Relaxed surfaces of PdNi4 (Immm)

Miller indices refer to the conventional cell with roughly a = 2.5 Å, b = 3.5 Å, c = 12.6 Å. A slab's termination, or an adsorbate's site, needn't be the most stable one. Unless it was free, the lattice is the bulk crystal's, which may come from another functional.

A (110) slab (20 Ni and 5 Pd atoms, net moment 17.9 μB), relaxed in r2SCAN+rVV10:
25
Lattice="4.316 0 0 -2.158 6.3997 0 0 0 22.5226" pbc="T T F"
Pd 4.31 0 7.013
Ni 2.089 1.41 7.184
Ni -0.086 2.594 7.219
Ni 2.072 3.805 7.219
Ni -0.069 4.99 7.184
Pd 2.809 0 9.18
Ni 0.625 1.372 9.179
Ni 2.77 2.593 9.228
Ni 0.612 3.807 9.228
Ni -1.533 5.028 9.179
Pd 1.282 0 11.261
Ni 3.44 1.397 11.261
Ni 1.282 2.582 11.261
Ni -0.876 3.818 11.261
Ni 1.282 5.003 11.261
Pd 4.071 0 13.343
Ni 1.938 1.372 13.344
Ni -0.207 2.593 13.295
Ni 1.951 3.807 13.295
Ni -0.22 5.028 13.344
Ni 0.475 1.41 15.338
Ni 2.649 2.594 15.304
Ni 0.491 3.805 15.304
Ni 2.633 4.99 15.338
Pd 2.57 0 15.509

A (015) slab (20 Ni and 5 Pd atoms, net moment 17.7 μB), relaxed in r2SCAN+rVV10:
25
Lattice="2.5589 0 0 1.2794 10.7915 0 0 0 22.7199" pbc="T T F"
Pd 2.559 5.592 7.199
Ni 1.279 7.832 7.211
Ni 2.559 1.271 7.278
Ni 1.279 3.336 7.299
Ni 2.559 9.95 7.256
Ni 1.279 10.64 9.195
Ni 1.279 1.954 9.262
Ni 2.559 4.083 9.289
Pd 2.559 8.42 9.349
Ni 1.279 6.185 9.356
Ni 2.559 2.645 11.207
Ni 1.279 4.756 11.341
Pd 1.279 0.403 11.36
Ni 2.559 6.841 11.379
Ni 1.279 8.952 11.513
Pd 1.279 3.177 13.37
Ni 2.559 5.411 13.364
Ni 1.279 7.514 13.431
Ni 2.559 0.957 13.525
Ni 2.559 9.643 13.458
Ni 2.559 8.261 15.421
Ni 1.279 10.326 15.442
Ni 1.279 1.647 15.464
Ni 2.559 3.764 15.509
Pd 1.279 6.005 15.521

A (001) slab (8 Ni and 2 Pd atoms, net moment 6.8 μB), relaxed in r2SCAN+rVV10 with the first 4 atoms held:
10
Lattice="2.5589 0 0 0 3.4757 0 0 0 25.6781" pbc="T T F"
Ni 1.279 1.738 10.737
Pd 0 0 12.138
Ni 1.279 1.738 13.54
Ni 0 0 14.732
Ni 0 0 7.217
Ni 1.279 1.738 8.293
Ni 0 0 9.542
Ni 1.279 1.738 15.955
Ni 0 0 17.14
Pd 1.279 1.738 18.51

A (013) slab (16 Ni and 4 Pd atoms, net moment 14.2 μB), relaxed in r2SCAN+rVV10:
20
Lattice="2.5589 0 0 1.2794 8.2545 0 0 0 24.4771" pbc="T T F"
Ni 1.279 6.268 7.292
Ni 2.559 8.215 7.736
Pd 2.559 2.155 8.148
Ni 1.279 4.325 8.634
Ni 2.559 6.386 9.311
Ni 2.559 0.206 9.845
Ni 1.279 2.23 10.388
Pd 2.559 4.4 10.879
Ni 1.279 6.598 11.369
Ni 1.279 0.357 11.985
Ni 2.559 2.365 12.493
Ni 1.279 4.378 13.108
Pd 2.559 6.576 13.598
Ni 2.559 0.492 14.089
Ni 1.279 2.516 14.632
Ni 2.559 4.59 15.166
Ni 1.279 6.651 15.843
Pd 1.279 0.566 16.329
Ni 2.559 2.761 16.741
Ni 1.279 4.708 17.185
